Relaxed structures: C2/m TaTe2(20-1) on P63/mmc Hf(0001)

3 cells of TaTe2(20-1) on 12 of Hf(0001), with [132] along [1-100]; the film is strained by +0.1% and −1.3% in the plane and +0.4% along its normal. The learned potential PET-MAD placed the film on the substrate, for up to three pairs of terminations. DFT then relaxed up to 6 Å on each side of the interface, with the rest of the substrate held and the rest of the film rigid, and the same atoms of each slab alone.

The interface (60 Hf, 18 Ta and 36 Te atoms), relaxed in r2SCAN+rVV10:
114
Lattice="0 11.0253 0 -9.5482 -5.5126 0 0 0 38.4" pbc="T T F"
Hf -7.96 -4.594 7.573
Hf -6.369 -1.838 7.573
Hf -3.186 -1.838 7.573
Hf -7.96 0.919 7.573
Hf -4.778 0.919 7.573
Hf -1.595 0.919 7.573
Hf -6.369 3.675 7.573
Hf -3.186 3.675 7.573
Hf -0.003 3.675 7.573
Hf -4.778 6.431 7.573
Hf -1.595 6.431 7.573
Hf -0.003 9.188 7.573
Hf -6.366 -3.676 9.994
Hf -7.957 -0.92 9.994
Hf -4.775 -0.92 9.994
Hf -1.592 -0.92 9.994
Hf -6.366 1.836 9.994
Hf -3.183 1.836 9.994
Hf -0.001 1.836 9.994
Hf -7.957 4.592 9.994
Hf -4.775 4.593 9.994
Hf -1.592 4.593 9.994
Hf -3.183 7.349 9.994
Hf -0.001 7.349 9.994
Hf -7.957 -4.594 12.557
Hf -6.365 -1.837 12.557
Hf -3.183 -1.838 12.557
Hf -7.957 0.919 12.557
Hf -4.774 0.919 12.557
Hf -1.591 0.919 12.557
Hf -6.365 3.675 12.557
Hf -3.183 3.675 12.557
Hf 0 3.675 12.557
Hf -4.774 6.431 12.557
Hf -1.591 6.431 12.557
Hf 0 9.188 12.557
Hf -9.48 -3.661 15.047
Hf -3.217 1.885 15.028
Hf -6.38 -3.675 15.092
Hf -7.963 -0.909 15.071
Hf -4.729 -0.923 15.075
Hf -6.347 1.842 15.107
Hf -8.019 4.572 15.134
Hf -4.842 4.604 15.091
Hf -1.582 4.622 15.064
Hf -3.198 7.317 15.125
Hf -0.032 7.39 15.093
Hf -1.606 10.003 15.063
Hf -1.581 0.862 17.272
Hf -6.346 -1.785 17.486
Hf -4.686 0.85 17.495
Hf -8.005 0.949 17.462
Hf -3.165 3.739 17.454
Hf -0.04 3.661 17.497
Hf -6.43 3.678 17.577
Hf -7.915 6.364 17.585
Hf -4.806 6.419 17.555
Hf -1.555 6.413 17.568
Hf -3.195 9.161 17.595
Hf -9.543 3.714 17.721
Te -7.952 -2.762 19.816
Te -4.651 2.686 19.791
Te -1.55 4.483 19.917
Te -4.841 -0.899 19.955
Te -1.542 0.935 20.086
Te -7.839 4.609 20.148
Te -1.64 8.223 20.059
Te -7.924 0.867 20.358
Te -4.768 6.348 20.502
Ta -6.335 2.584 21.931
Ta -3.501 4.112 21.907
Ta -6.973 -1.295 21.987
Ta -3.59 1.14 21.975
Ta -0.38 2.739 21.992
Ta -0.501 5.865 22.028
Ta -7.141 6.762 22.017
Ta -0.448 10.522 22.021
Ta -4.204 8.527 22.065
Te -8.904 2.681 23.247
Te -2.744 6.445 23.44
Te -5.789 4.657 23.536
Te -2.58 -0.952 23.707
Te -5.748 0.745 23.739
Te -9.02 -4.568 24.034
Te -8.95 -1.021 23.999
Te -2.518 2.669 23.957
Te -5.941 -2.806 24.084
Te -7.871 0.805 26.935
Te -4.688 2.643 26.935
Te -7.788 4.34 26.873
Te -1.505 4.48 26.935
Te -4.606 6.177 26.873
Te -1.423 8.015 26.873
Te -7.806 -2.972 27.417
Te -4.623 -1.134 27.417
Te -1.44 0.703 27.417
Ta -6.529 5.83 28.794
Ta -3.346 7.667 28.794
Ta -0.163 9.505 28.794
Ta -6.976 -0.73 28.93
Ta -3.793 1.107 28.93
Ta -6.76 2.551 28.86
Ta -0.61 2.945 28.93
Ta -3.578 4.388 28.86
Ta -0.395 6.226 28.86
Te -8.881 -4.792 30.341
Te -5.698 -2.954 30.341
Te -2.515 -1.116 30.341
Te -8.831 2.469 30.798
Te -5.648 4.307 30.798
Te -2.465 6.145 30.798
Te -8.892 -1.085 30.851
Te -5.709 0.753 30.851
Te -2.526 2.59 30.851

The strained slab of C2/m TaTe2(20-1) alone (18 Ta and 36 Te atoms), relaxed in r2SCAN+rVV10:
54
Lattice="0 11.0253 0 -9.5482 -5.5126 0 0 0 24" pbc="T T F"
Te -8.026 -2.671 6.563
Te -7.982 0.935 6.598
Te -1.56 1.062 6.562
Te -4.684 2.806 6.591
Te -1.563 4.636 6.578
Te -4.858 -0.703 6.793
Te -7.935 4.669 7.057
Te -4.766 6.513 7.095
Te -1.584 8.361 7.097
Ta -6.658 2.472 8.476
Ta -7.161 -0.998 8.58
Ta -3.437 1.157 8.58
Ta -0.521 2.836 8.586
Ta -3.439 4.334 8.552
Ta -0.356 6.12 8.56
Ta -7.144 6.87 8.637
Ta -0.69 10.593 8.63
Ta -3.911 8.694 8.658
Te -9.011 2.835 10.036
Te -5.85 4.669 10.033
Te -2.666 6.511 10.108
Te -5.74 0.854 10.343
Te -2.634 -0.773 10.546
Te -9.038 -4.458 10.593
Te -5.894 -2.631 10.553
Te -9.024 -0.911 10.577
Te -2.576 2.808 10.574
Te -7.848 4.448 13.42
Te -4.666 6.285 13.42
Te -1.483 8.123 13.42
Te -7.931 0.914 13.482
Te -4.748 2.751 13.482
Te -1.565 4.589 13.482
Te -7.865 -2.863 13.964
Te -4.683 -1.026 13.964
Te -1.5 0.812 13.964
Ta -6.588 5.938 15.341
Ta -3.406 7.776 15.341
Ta -0.223 9.613 15.341
Ta -6.82 2.659 15.406
Ta -3.638 4.497 15.406
Ta -0.455 6.334 15.406
Ta -7.036 -0.622 15.476
Ta -3.853 1.216 15.476
Ta -0.67 3.053 15.476
Te -8.941 -4.683 16.888
Te -5.758 -2.846 16.888
Te -2.575 -1.008 16.888
Te -8.891 2.578 17.344
Te -5.708 4.416 17.344
Te -2.525 6.253 17.344
Te -8.951 -0.976 17.398
Te -5.769 0.861 17.398
Te -2.586 2.699 17.398
